Relaxed structures: Pnma Co2Si(100) on Pnna GeAsSe(001)

4 cells of Co2Si(100) on 2 of GeAsSe(001), with [02-1] along [100]; the film is strained by +3.1% and −1.6% in the plane and −0.2% along its normal. The learned potential PET-MAD placed the film on the substrate, for up to three pairs of terminations. DFT then relaxed up to 6 Å on each side of the interface, with the rest of the substrate held and the rest of the film rigid, and the same atoms of each slab alone.

The interface (32 As, 80 Co, 32 Ge, 32 Se and 40 Si atoms), relaxed in r2SCAN+rVV10:
216
Lattice="10.1823 0 0 0 10.1889 0 0 0 48" pbc="T T F"
Se 4.739 1.583 7.302
Se 9.83 1.583 7.302
Se 2.9 8.609 7.3
Se 7.992 8.609 7.3
As 2.148 4.232 7.578
As 7.239 4.232 7.578
As 0.402 5.965 7.576
As 5.493 5.965 7.576
Ge 3.823 0 8.784
Ge 8.914 0 8.784
Ge 1.03 2.556 8.976
Ge 6.122 2.556 8.976
Ge 1.521 7.64 8.978
Ge 6.612 7.64 8.978
Ge 3.821 5.096 9.18
Ge 8.912 5.096 9.18
As 2.145 0.879 10.376
As 7.237 0.879 10.376
As 0.406 9.315 10.382
As 5.497 9.315 10.382
Se 4.718 3.491 10.656
Se 9.809 3.491 10.656
Se 2.925 6.698 10.655
Se 8.016 6.698 10.655
Se 2.181 3.502 13.279
Se 7.272 3.502 13.279
Se 0.365 6.687 13.279
Se 5.456 6.687 13.279
As 4.691 0.873 13.514
As 9.783 0.873 13.514
As 2.945 9.316 13.514
As 8.037 9.316 13.514
Ge 1.273 5.094 14.765
Ge 6.364 5.094 14.765
Ge 3.595 2.547 14.94
Ge 8.687 2.547 14.94
Ge 4.041 7.642 14.94
Ge 9.133 7.642 14.94
Ge 1.273 0 15.116
Ge 6.364 0 15.116
As 4.691 4.222 16.367
As 9.783 4.222 16.367
As 2.945 5.967 16.367
As 8.037 5.967 16.367
Se 2.181 1.592 16.602
Se 7.272 1.592 16.602
Se 0.365 8.597 16.602
Se 5.456 8.597 16.602
Se 4.726 1.592 19.2
Se 9.818 1.592 19.2
Se 2.91 8.597 19.2
Se 8.002 8.597 19.2
As 2.146 4.222 19.435
As 7.237 4.222 19.435
As 0.4 5.967 19.435
As 5.491 5.967 19.435
Ge 3.818 0 20.686
Ge 8.909 0 20.686
Ge 1.05 2.547 20.862
Ge 6.141 2.547 20.862
Ge 1.496 7.642 20.862
Ge 6.587 7.642 20.862
Ge 3.818 5.094 21.037
Ge 8.909 5.094 21.037
As 2.146 0.873 22.288
As 7.237 0.873 22.288
As 0.4 9.316 22.288
As 5.491 9.316 22.288
Se 4.726 3.502 22.523
Se 9.818 3.502 22.523
Se 2.91 6.687 22.523
Se 8.002 6.687 22.523
Se 2.294 3.851 24.95
As 4.547 0.789 25.132
Se 0.289 6.979 25.1
As 8.111 9.425 25.179
As 2.993 9.048 25.414
As 10.053 0.751 25.525
Se 5.681 6.399 25.545
Se 8.012 3.652 25.778
Ge 3.957 2.921 26.352
Ge 0.798 5.04 26.463
Ge 8.484 7.313 26.478
Ge 6.376 0.185 26.61
Ge 5.979 4.377 26.916
Ge 4.044 7.438 26.926
Ge 1.313 9.709 27.074
Ge 9.044 2.084 27.272
As 2.309 6.136 28.276
Se 6.431 1.978 28.514
Se 5.575 8.857 28.473
Se 2.718 0.976 28.587
As 3.462 3.986 28.65
As 0.159 3.446 28.813
Se 9.739 8.09 28.885
As 7.605 5.759 28.968
Co 5.884 4.278 29.376
Co 4.009 7.352 29.392
Co 1.207 9.553 29.424
Co 8.479 1.81 29.521
Co 4.334 10.132 29.944
Co 1.975 2.672 29.953
Co 9.536 5.18 30.027
Co 6.828 7.687 29.967
Co 1.226 6.993 30.183
Co 8.802 9.374 30.553
Si 0.178 0.938 30.703
Co 6.17 1.785 30.69
Si 7.806 3.519 30.796
Si 5.241 6.022 30.775
Si 2.786 8.604 30.802
Co 3.709 4.254 30.852
Si 6.658 9.86 31.145
Si 4.05 2.127 31.239
Si 1.546 4.884 31.187
Co 10.027 3.115 31.319
Si 9.242 7.284 31.327
Co 2.362 0.593 31.392
Co 7.45 5.686 31.363
Co 4.998 8.264 31.49
Co 8.309 1.313 31.927
Co 3.192 6.519 31.863
Co 0.696 8.942 31.91
Co 5.799 3.927 31.977
Co 4.806 0.364 32.377
Co 2.199 2.948 32.367
Co 9.875 5.425 32.394
Co 7.357 8.044 32.354
Co 0.463 1.195 32.974
Co 8.123 3.733 33.032
Co 5.599 6.302 33.024
Co 3.036 8.845 33.04
Si 6.463 2.059 33.115
Si 3.934 4.671 33.139
Si 1.383 7.156 33.106
Si 9.015 9.678 33.074
Si 2.628 0.809 33.612
Si 0.096 3.327 33.61
Si 7.735 5.893 33.635
Co 4.301 2.482 33.71
Co 1.762 5.019 33.715
Co 9.426 7.54 33.716
Si 5.184 8.432 33.695
Co 6.871 10.097 33.724
Co 8.603 1.658 34.334
Co 6.063 4.216 34.349
Co 3.506 6.757 34.332
Co 0.958 9.319 34.335
Co 4.48 0.108 34.756
Co 1.933 2.64 34.757
Co 9.574 5.172 34.764
Co 7.048 7.739 34.758
Co 6.235 1.839 35.382
Co 3.689 4.386 35.382
Co 1.143 6.933 35.382
Co 8.78 9.481 35.382
Si 0.273 0.975 35.498
Si 7.91 3.522 35.498
Si 5.364 6.069 35.498
Si 2.819 8.616 35.498
Si 4.09 2.242 35.987
Si 1.545 4.789 35.987
Si 9.182 7.337 35.987
Si 6.636 9.884 35.987
Co 2.415 0.57 36.121
Co 10.051 3.117 36.121
Co 7.506 5.664 36.121
Co 4.96 8.211 36.121
Co 8.325 1.386 36.736
Co 5.78 3.934 36.736
Co 3.234 6.481 36.736
Co 0.688 9.028 36.736
Co 4.784 0.39 37.13
Co 2.239 2.937 37.13
Co 9.875 5.485 37.13
Co 7.33 8.032 37.13
Co 0.513 1.213 37.773
Si 6.481 2.088 37.828
Co 8.15 3.76 37.773
Si 3.935 4.635 37.828
Co 5.605 6.308 37.773
Si 1.39 7.182 37.828
Co 3.059 8.855 37.773
Si 9.026 9.729 37.828
Si 2.636 0.788 38.405
Co 4.332 2.486 38.421
Si 0.09 3.336 38.405
Co 1.786 5.033 38.421
Si 7.727 5.883 38.405
Co 9.423 7.58 38.421
Si 5.182 8.43 38.405
Co 6.878 10.127 38.421
Co 8.579 1.642 39.162
Co 6.033 4.189 39.162
Co 3.487 6.737 39.162
Co 0.942 9.284 39.162
Co 4.558 0.166 39.533
Co 2.013 2.713 39.533
Co 9.649 5.26 39.533
Co 7.104 7.807 39.533
Co 6.23 1.835 40.04
Co 3.684 4.382 40.04
Co 1.139 6.929 40.04
Co 8.776 9.477 40.04
Si 0.301 1 40.161
Si 7.938 3.547 40.161
Si 5.392 6.094 40.161
Si 2.847 8.641 40.161
Si 4.042 2.194 40.638
Si 1.496 4.741 40.638
Si 9.133 7.288 40.638
Si 6.587 9.835 40.638
Co 2.441 0.592 40.718
Co 10.077 3.139 40.718
Co 7.532 5.686 40.718
Co 4.986 8.233 40.718

The strained slab of Pnma Co2Si(100) alone (80 Co and 40 Si atoms), relaxed in r2SCAN+rVV10:
120
Lattice="10.1823 0 0 0 10.1889 0 0 0 24" pbc="T T F"
Co 8.39 1.467 6.517
Co 5.845 4.014 6.517
Co 3.299 6.561 6.517
Co 0.753 9.108 6.517
Co 4.457 0.078 6.799
Co 1.911 2.625 6.799
Co 9.548 5.173 6.799
Co 7.002 7.72 6.799
Si 0.285 0.998 7.357
Si 7.921 3.545 7.357
Si 5.376 6.092 7.357
Si 2.83 8.639 7.357
Co 6.242 1.864 7.617
Si 4.028 2.196 7.551
Co 3.696 4.411 7.617
Si 1.483 4.744 7.551
Co 1.15 6.958 7.617
Si 9.119 7.291 7.551
Co 8.787 9.505 7.617
Si 6.574 9.838 7.551
Co 2.392 0.559 8.093
Co 10.029 3.106 8.093
Co 7.484 5.654 8.093
Co 4.938 8.201 8.093
Co 8.335 1.411 8.774
Co 5.79 3.958 8.774
Co 3.244 6.505 8.774
Co 0.698 9.053 8.774
Co 4.796 0.418 9.082
Co 2.251 2.965 9.082
Co 9.887 5.512 9.082
Co 7.342 8.059 9.082
Co 0.507 1.22 9.73
Co 8.143 3.767 9.73
Co 5.598 6.314 9.73
Co 3.052 8.862 9.73
Si 6.469 2.091 9.899
Si 3.923 4.638 9.899
Si 1.378 7.185 9.899
Si 9.014 9.732 9.899
Si 2.666 0.834 10.325
Si 0.121 3.381 10.325
Si 7.758 5.928 10.325
Si 5.212 8.475 10.325
Co 4.316 2.484 10.479
Co 1.771 5.031 10.479
Co 9.408 7.579 10.479
Co 6.862 10.126 10.479
Co 8.629 1.707 11.107
Co 6.083 4.254 11.107
Co 3.538 6.801 11.107
Co 0.992 9.348 11.107
Co 4.487 0.107 11.494
Co 1.941 2.655 11.494
Co 9.578 5.202 11.494
Co 7.032 7.749 11.494
Co 6.246 1.864 12.135
Co 3.7 4.411 12.135
Co 1.155 6.959 12.135
Co 8.791 9.506 12.135
Si 0.284 1 12.252
Si 7.921 3.547 12.252
Si 5.376 6.094 12.252
Si 2.83 8.642 12.252
Si 4.102 2.267 12.741
Si 1.556 4.815 12.741
Si 9.193 7.362 12.741
Si 6.647 9.909 12.741
Co 2.426 0.595 12.874
Co 10.063 3.142 12.874
Co 7.517 5.689 12.874
Co 4.972 8.237 12.874
Co 8.336 1.412 13.49
Co 5.791 3.959 13.49
Co 3.245 6.506 13.49
Co 0.7 9.053 13.49
Co 4.795 0.415 13.883
Co 2.25 2.963 13.883
Co 9.887 5.51 13.883
Co 7.341 8.057 13.883
Co 0.525 1.238 14.526
Co 8.161 3.786 14.526
Co 5.616 6.333 14.526
Co 3.07 8.88 14.526
Si 6.492 2.113 14.581
Si 3.947 4.66 14.581
Si 1.401 7.207 14.581
Si 9.038 9.755 14.581
Si 2.647 0.814 15.159
Co 4.343 2.511 15.175
Si 0.102 3.361 15.159
Co 1.798 5.058 15.175
Si 7.739 5.908 15.159
Co 9.434 7.605 15.175
Si 5.193 8.455 15.159
Co 6.889 10.152 15.175
Co 8.59 1.667 15.915
Co 6.044 4.215 15.915
Co 3.499 6.762 15.915
Co 0.953 9.309 15.915
Co 4.569 0.191 16.286
Co 2.024 2.738 16.286
Co 9.661 5.285 16.286
Co 7.115 7.832 16.286
Co 6.241 1.86 16.794
Co 3.696 4.407 16.794
Co 1.15 6.955 16.794
Co 8.787 9.502 16.794
Si 0.313 1.025 16.915
Si 7.949 3.572 16.915
Si 5.404 6.119 16.915
Si 2.858 8.666 16.915
Si 4.053 2.219 17.392
Si 1.507 4.766 17.392
Si 9.144 7.313 17.392
Si 6.599 9.86 17.392
Co 2.452 0.617 17.472
Co 10.089 3.164 17.472
Co 7.543 5.711 17.472
Co 4.998 8.258 17.472

The interface (32 As, 80 Co, 32 Ge, 32 Se and 40 Si atoms), relaxed in r2SCAN+rVV10:
216
Lattice="10.1823 0 0 0 10.1889 0 0 0 48" pbc="T T F"
Se 4.739 1.583 7.173
Se 9.83 1.583 7.173
Se 2.9 8.609 7.171
Se 7.992 8.609 7.171
As 2.148 4.232 7.448
As 7.239 4.232 7.448
As 0.402 5.965 7.447
As 5.493 5.965 7.447
Ge 3.823 0 8.655
Ge 8.914 0 8.655
Ge 1.03 2.556 8.847
Ge 6.122 2.556 8.847
Ge 1.521 7.64 8.849
Ge 6.612 7.64 8.849
Ge 3.821 5.096 9.051
Ge 8.912 5.096 9.051
As 2.145 0.879 10.247
As 7.237 0.879 10.247
As 0.406 9.315 10.253
As 5.497 9.315 10.253
Se 4.718 3.491 10.527
Se 9.809 3.491 10.527
Se 2.925 6.698 10.526
Se 8.016 6.698 10.526
Se 2.181 3.502 13.15
Se 7.272 3.502 13.15
Se 0.365 6.687 13.15
Se 5.456 6.687 13.15
As 4.691 0.873 13.385
As 9.783 0.873 13.385
As 2.945 9.316 13.385
As 8.037 9.316 13.385
Ge 1.273 5.094 14.636
Ge 6.364 5.094 14.636
Ge 3.595 2.547 14.811
Ge 8.687 2.547 14.811
Ge 4.041 7.642 14.811
Ge 9.133 7.642 14.811
Ge 1.273 0 14.987
Ge 6.364 0 14.987
As 4.691 4.222 16.237
As 9.783 4.222 16.237
As 2.945 5.967 16.237
As 8.037 5.967 16.237
Se 2.181 1.592 16.472
Se 7.272 1.592 16.472
Se 0.365 8.597 16.472
Se 5.456 8.597 16.472
Se 4.726 1.592 19.071
Se 9.818 1.592 19.071
Se 2.91 8.597 19.071
Se 8.002 8.597 19.071
As 2.146 4.222 19.306
As 7.237 4.222 19.306
As 0.4 5.967 19.306
As 5.491 5.967 19.306
Ge 3.818 0 20.557
Ge 8.909 0 20.557
Ge 1.05 2.547 20.733
Ge 6.141 2.547 20.733
Ge 1.496 7.642 20.733
Ge 6.587 7.642 20.733
Ge 3.818 5.094 20.908
Ge 8.909 5.094 20.908
As 2.146 0.873 22.159
As 7.237 0.873 22.159
As 0.4 9.316 22.159
As 5.491 9.316 22.159
Se 4.726 3.502 22.394
Se 9.818 3.502 22.394
Se 2.91 6.687 22.394
Se 8.002 6.687 22.394
As 4.606 0.812 24.942
Se 2.316 3.624 25.042
As 8.111 9.348 24.956
As 9.832 0.977 25.142
Se 0.35 6.633 25.083
As 2.907 9.168 25.115
Se 7.304 3.571 25.336
Se 5.184 6.393 25.326
Ge 6.357 0 26.436
Ge 3.827 2.527 26.518
Ge 8.919 7.638 26.515
Ge 1.283 5.068 26.619
Ge 1.245 10.091 26.653
Ge 8.836 2.478 26.779
Ge 3.762 7.596 26.805
Ge 6.29 5.033 26.928
Se 2.527 1.314 28.156
As 10.168 3.846 28.248
Se 5.215 8.949 28.187
As 7.725 6.404 28.264
Se 10.128 8.778 28.342
Se 7.473 1.157 28.354
As 4.932 3.695 28.491
As 2.455 6.225 28.467
Co 4.038 0.223 29.506
Co 1.515 2.784 29.539
Co 9.183 5.348 29.58
Co 6.647 7.899 29.575
Co 8.639 9.908 29.846
Co 6.08 2.237 29.906
Co 3.52 4.795 29.947
Co 0.981 7.337 29.906
Si 0.024 1.29 30.363
Si 7.668 3.833 30.356
Si 5.123 6.381 30.357
Si 2.566 8.921 30.364
Si 3.862 2.567 30.717
Si 1.293 5.11 30.676
Si 8.934 7.681 30.703
Si 6.445 0.026 30.774
Co 2.207 0.911 31.045
Co 9.838 3.457 31.045
Co 7.287 6.007 31.043
Co 4.747 8.561 31.044
Co 8.093 1.707 31.437
Co 5.555 4.252 31.419
Co 3 6.817 31.432
Co 0.442 9.358 31.44
Co 4.612 0.77 31.853
Co 2.065 3.33 31.862
Co 9.708 5.89 31.873
Co 7.145 8.395 31.899
Co 0.282 1.538 32.59
Si 6.25 2.414 32.609
Co 7.918 4.084 32.584
Si 3.702 4.961 32.596
Co 5.363 6.624 32.584
Si 1.158 7.515 32.61
Co 2.821 9.18 32.588
Si 8.795 10.059 32.619
Si 2.435 1.147 33.217
Co 4.107 2.818 33.246
Si 10.075 3.696 33.214
Si 7.525 6.236 33.218
Si 4.974 8.782 33.22
Co 6.653 0.268 33.25
Co 1.562 5.37 33.251
Co 9.196 7.916 33.256
Co 8.384 2.009 33.875
Co 5.838 4.552 33.869
Co 3.292 7.1 33.873
Co 0.748 9.649 33.876
Co 4.287 0.45 34.295
Co 1.743 3.001 34.297
Co 9.379 5.546 34.298
Co 6.831 8.09 34.304
Co 6.025 2.191 34.897
Co 3.482 4.739 34.894
Co 0.934 7.287 34.9
Co 8.569 9.834 34.904
Si 0.057 1.316 35.031
Si 7.694 3.863 35.031
Si 5.148 6.41 35.031
Si 2.602 8.958 35.031
Si 6.422 0.044 35.536
Si 3.877 2.591 35.536
Si 1.331 5.138 35.536
Si 8.968 7.685 35.536
Co 2.201 0.907 35.653
Co 9.838 3.454 35.653
Co 7.292 6.002 35.653
Co 4.747 8.549 35.653
Co 8.107 1.726 36.252
Co 5.562 4.273 36.252
Co 3.016 6.82 36.252
Co 0.471 9.367 36.252
Co 4.561 0.727 36.678
Co 2.016 3.274 36.678
Co 9.652 5.822 36.678
Co 7.107 8.369 36.678
Co 0.29 1.546 37.314
Si 6.255 2.419 37.347
Co 7.927 4.093 37.314
Si 3.709 4.966 37.347
Co 5.381 6.64 37.314
Si 1.164 7.513 37.347
Co 2.835 9.188 37.314
Si 8.8 10.061 37.347
Si 2.45 1.16 37.921
Si 10.086 3.707 37.921
Si 7.541 6.254 37.921
Si 4.995 8.802 37.921
Co 6.668 0.286 37.972
Co 4.122 2.833 37.972
Co 1.576 5.38 37.972
Co 9.213 7.927 37.972
Co 8.398 2.02 38.621
Co 5.853 4.567 38.621
Co 3.307 7.114 38.621
Co 0.762 9.661 38.621
Co 4.347 0.511 39.109
Co 1.802 3.058 39.109
Co 9.438 5.606 39.109
Co 6.893 8.153 39.109
Co 6.026 2.191 39.58
Co 3.481 4.738 39.58
Co 0.935 7.285 39.58
Co 8.572 9.833 39.58
Si 0.02 1.275 39.941
Si 7.657 3.822 39.941
Si 5.112 6.369 39.941
Si 2.566 8.916 39.941
Co 2.208 0.917 40.231
Co 9.845 3.464 40.231
Co 7.299 6.011 40.231
Co 4.754 8.559 40.231
Si 6.41 0.028 40.268
Si 3.865 2.575 40.268
Si 1.319 5.122 40.268
Si 8.956 7.669 40.268
Co 8.058 1.676 40.836
Co 5.513 4.223 40.836
Co 2.967 6.77 40.836
Co 0.422 9.318 40.836

The strained slab of Pnma Co2Si(100) alone (80 Co and 40 Si atoms), relaxed in r2SCAN+rVV10:
120
Lattice="10.1823 0 0 0 10.1889 0 0 0 25.6" pbc="T T F"
Co 4.191 0.351 7.227
Co 1.647 2.897 7.227
Co 9.283 5.445 7.227
Co 6.738 7.992 7.227
Si 0.025 1.275 7.793
Co 5.999 2.159 7.841
Si 7.661 3.823 7.793
Co 3.453 4.706 7.841
Si 5.116 6.37 7.793
Co 0.908 7.253 7.841
Si 2.57 8.917 7.793
Co 8.544 9.801 7.841
Si 3.822 2.528 8.101
Si 1.276 5.074 8.099
Si 8.913 7.622 8.101
Si 6.367 10.169 8.099
Co 2.202 0.907 8.519
Co 9.839 3.454 8.519
Co 7.294 6.001 8.519
Co 4.748 8.548 8.519
Co 8.171 1.785 8.96
Co 5.625 4.332 8.96
Co 3.08 6.879 8.96
Co 0.534 9.426 8.96
Co 4.565 0.724 9.448
Co 2.019 3.272 9.448
Co 9.656 5.818 9.448
Co 7.11 8.366 9.448
Co 0.292 1.543 10.096
Si 6.251 2.411 10.13
Co 7.929 4.09 10.096
Si 3.705 4.958 10.13
Co 5.383 6.637 10.096
Si 1.16 7.506 10.13
Co 2.838 9.185 10.096
Si 8.797 10.053 10.13
Si 2.434 1.138 10.73
Si 10.071 3.686 10.73
Si 7.525 6.233 10.73
Si 4.98 8.78 10.73
Co 6.644 0.257 10.767
Co 4.098 2.804 10.767
Co 1.552 5.351 10.767
Co 9.189 7.899 10.767
Co 8.381 1.997 11.371
Co 5.836 4.544 11.371
Co 3.29 7.091 11.371
Co 0.745 9.639 11.371
Co 4.272 0.429 11.837
Co 1.727 2.976 11.837
Co 9.364 5.524 11.837
Co 6.818 8.071 11.837
Co 6.019 2.179 12.411
Co 3.474 4.726 12.411
Co 0.928 7.274 12.411
Co 8.565 9.821 12.411
Si 0.048 1.301 12.55
Si 7.685 3.848 12.55
Si 5.139 6.395 12.55
Si 2.594 8.942 12.55
Si 6.414 0.028 13.055
Si 3.868 2.575 13.055
Si 1.322 5.122 13.055
Si 8.959 7.67 13.055
Co 2.192 0.892 13.172
Co 9.829 3.439 13.172
Co 7.283 5.986 13.172
Co 4.738 8.533 13.172
Co 8.098 1.71 13.771
Co 5.553 4.258 13.771
Co 3.007 6.805 13.771
Co 0.462 9.352 13.771
Co 4.553 0.712 14.196
Co 2.007 3.259 14.196
Co 9.644 5.806 14.196
Co 7.098 8.353 14.196
Co 0.281 1.531 14.833
Co 7.918 4.078 14.833
Co 5.372 6.625 14.833
Co 2.827 9.172 14.833
Si 6.246 2.404 14.866
Si 3.701 4.951 14.866
Si 1.155 7.498 14.866
Si 8.792 10.045 14.866
Si 2.441 1.144 15.44
Si 10.078 3.692 15.44
Si 7.532 6.239 15.44
Si 4.987 8.786 15.44
Co 6.659 0.27 15.491
Co 4.113 2.817 15.491
Co 1.568 5.365 15.491
Co 9.204 7.912 15.491
Co 8.39 2.004 16.14
Co 5.844 4.551 16.14
Co 3.299 7.099 16.14
Co 0.753 9.646 16.14
Co 4.339 0.496 16.627
Co 1.793 3.043 16.627
Co 9.43 5.59 16.627
Co 6.884 8.137 16.627
Co 6.018 2.176 17.099
Co 3.472 4.723 17.099
Co 0.927 7.27 17.099
Co 8.563 9.817 17.099
Si 0.012 1.259 17.46
Si 7.648 3.807 17.46
Si 5.103 6.354 17.46
Si 2.557 8.901 17.46
Si 6.401 0.012 17.787
Co 2.2 0.901 17.75
Si 3.856 2.559 17.787
Co 9.836 3.449 17.75
Si 1.31 5.107 17.787
Co 7.291 5.996 17.75
Si 8.947 7.654 17.787
Co 4.745 8.543 17.75
Co 8.05 1.66 18.355
Co 5.504 4.208 18.355
Co 2.959 6.755 18.355
Co 0.413 9.302 18.355

The interface (32 As, 80 Co, 32 Ge, 32 Se and 40 Si atoms), relaxed in r2SCAN+rVV10:
216
Lattice="10.1823 0 0 0 10.1889 0 0 0 48" pbc="T T F"
Se 4.739 1.583 7.106
Se 9.83 1.583 7.106
Se 2.9 8.609 7.104
Se 7.992 8.609 7.104
As 2.148 4.232 7.382
As 7.239 4.232 7.382
As 0.402 5.965 7.38
As 5.493 5.965 7.38
Ge 3.823 0 8.588
Ge 8.914 0 8.588
Ge 1.03 2.556 8.78
Ge 6.122 2.556 8.78
Ge 1.521 7.64 8.782
Ge 6.612 7.64 8.782
Ge 3.821 5.096 8.984
Ge 8.912 5.096 8.984
As 2.145 0.879 10.18
As 7.237 0.879 10.18
As 0.406 9.315 10.186
As 5.497 9.315 10.186
Se 4.718 3.491 10.46
Se 9.809 3.491 10.46
Se 2.925 6.698 10.46
Se 8.016 6.698 10.46
Se 2.181 3.502 13.083
Se 7.272 3.502 13.083
Se 0.365 6.687 13.083
Se 5.456 6.687 13.083
As 4.691 0.873 13.318
As 9.783 0.873 13.318
As 2.945 9.316 13.318
As 8.037 9.316 13.318
Ge 1.273 5.094 14.569
Ge 6.364 5.094 14.569
Ge 3.595 2.547 14.744
Ge 8.687 2.547 14.744
Ge 4.041 7.642 14.744
Ge 9.133 7.642 14.744
Ge 1.273 0 14.92
Ge 6.364 0 14.92
As 4.691 4.222 16.171
As 9.783 4.222 16.171
As 2.945 5.967 16.171
As 8.037 5.967 16.171
Se 2.181 1.592 16.406
Se 7.272 1.592 16.406
Se 0.365 8.597 16.406
Se 5.456 8.597 16.406
Se 4.726 1.592 19.005
Se 9.818 1.592 19.005
Se 2.91 8.597 19.005
Se 8.002 8.597 19.005
As 2.146 4.222 19.239
As 7.237 4.222 19.239
As 0.4 5.967 19.239
As 5.491 5.967 19.239
Ge 3.818 0 20.49
Ge 8.909 0 20.49
Ge 1.05 2.547 20.666
Ge 6.141 2.547 20.666
Ge 1.496 7.642 20.666
Ge 6.587 7.642 20.666
Ge 3.818 5.094 20.841
Ge 8.909 5.094 20.841
As 2.146 0.873 22.092
As 7.237 0.873 22.092
As 0.4 9.316 22.092
As 5.491 9.316 22.092
Se 4.726 3.502 22.327
Se 9.818 3.502 22.327
Se 2.91 6.687 22.327
Se 8.002 6.687 22.327
As 9.713 0.879 24.947
As 2.971 9.359 24.884
As 4.739 0.941 24.982
Se 7.422 3.686 25.032
Se 5.411 6.646 25.031
Se 2.209 3.53 25.093
Se 0.203 6.462 25.104
As 8.053 9.244 25.057
Ge 1.253 10.165 26.437
Ge 3.788 7.645 26.462
Ge 6.384 0.042 26.555
Ge 8.836 2.511 26.555
Ge 3.813 2.578 26.561
Ge 6.398 5.155 26.593
Ge 1.303 5.052 26.674
Ge 9.067 7.689 26.666
Se 2.46 1.252 28.148
Se 7.182 1.69 28.139
As 10.094 3.794 28.233
As 4.755 4.21 28.214
As 2.97 6.014 28.228
As 7.694 6.378 28.241
Se 0.565 8.547 28.161
Se 5.091 8.867 28.152
Co 1.21 2.494 29.648
Co 3.788 10.151 29.617
Co 8.866 5.068 29.697
Co 6.342 7.623 29.651
Si 5.289 1.539 30.096
Si 2.736 4.016 30.127
Si 0.263 6.588 30.097
Si 7.901 9.186 30.057
Co 7.533 1.188 30.446
Co 10.101 8.841 30.45
Co 4.982 3.752 30.454
Si 6.72 5.47 30.541
Co 2.472 6.265 30.467
Si 1.66 0.38 30.607
Si 9.268 2.909 30.559
Si 4.196 8.028 30.587
Co 8.373 7.124 31.149
Co 3.264 1.995 31.179
Co 0.726 4.539 31.174
Co 5.818 9.661 31.162
Co 9.953 1.048 31.524
Co 7.403 3.609 31.521
Co 4.875 6.159 31.54
Co 2.325 8.685 31.533
Co 5.652 1.853 32.248
Co 8.201 9.484 32.234
Si 3.984 0.161 32.325
Si 1.422 2.7 32.325
Co 3.107 4.388 32.264
Si 9.058 5.262 32.296
Co 0.569 6.933 32.251
Si 6.525 7.812 32.303
Si 7.822 1.47 32.732
Si 0.185 9.104 32.745
Si 5.281 4.021 32.753
Si 2.737 6.557 32.767
Co 1.847 0.568 32.947
Co 9.472 3.124 32.935
Co 6.933 5.678 32.935
Co 4.393 8.219 32.945
Co 3.591 2.323 33.573
Co 1.04 4.871 33.57
Co 8.686 7.422 33.559
Co 6.144 9.973 33.565
Co 9.627 0.728 33.937
Co 7.09 3.277 33.942
Co 4.548 5.825 33.947
Co 1.995 8.37 33.942
Co 1.21 2.491 34.59
Co 8.848 5.042 34.579
Co 6.306 7.591 34.584
Co 3.76 10.135 34.593
Si 5.427 1.613 34.718
Si 2.877 4.158 34.72
Si 0.331 6.705 34.72
Si 7.972 9.253 34.716
Si 1.607 0.343 35.202
Si 9.243 2.89 35.202
Si 6.698 5.438 35.202
Si 4.152 7.985 35.202
Co 7.568 1.207 35.319
Co 5.022 3.754 35.319
Co 2.477 6.301 35.319
Co 10.113 8.848 35.319
Co 3.281 2.014 35.949
Co 0.735 4.561 35.949
Co 8.372 7.109 35.949
Co 5.826 9.656 35.949
Co 9.953 1.052 36.324
Co 7.407 3.599 36.324
Co 4.862 6.147 36.324
Co 2.316 8.694 36.324
Co 5.646 1.835 36.972
Co 3.101 4.383 36.972
Co 0.555 6.93 36.972
Co 8.192 9.477 36.972
Si 3.986 0.173 37.095
Si 1.44 2.72 37.095
Si 9.077 5.268 37.095
Si 6.532 7.815 37.095
Si 7.805 1.448 37.544
Si 5.259 3.995 37.544
Si 2.713 6.542 37.544
Si 0.168 9.089 37.544
Co 1.841 0.575 37.718
Co 9.477 3.122 37.718
Co 6.932 5.669 37.718
Co 4.386 8.216 37.718
Co 3.585 2.321 38.352
Co 1.039 4.868 38.352
Co 8.676 7.415 38.352
Co 6.13 9.963 38.352
Co 9.662 0.758 38.667
Co 7.116 3.305 38.667
Co 4.571 5.852 38.667
Co 2.025 8.399 38.667
Co 1.185 2.464 39.346
Co 8.822 5.011 39.346
Co 6.276 7.558 39.346
Co 3.731 10.106 39.346
Si 5.356 1.545 39.829
Si 2.811 4.092 39.829
Si 0.265 6.639 39.829
Si 7.902 9.186 39.829
Co 7.572 1.215 39.853
Co 5.026 3.762 39.853
Co 2.481 6.309 39.853
Co 10.117 8.856 39.853
Si 1.625 0.356 40.077
Si 9.261 2.903 40.077
Si 6.716 5.451 40.077
Si 4.17 7.998 40.077
Co 3.256 1.99 40.622
Co 0.711 4.538 40.622
Co 8.348 7.085 40.622
Co 5.802 9.632 40.622
Co 9.728 0.823 40.919
Co 7.182 3.37 40.919
Co 4.636 5.917 40.919
Co 2.091 8.464 40.919
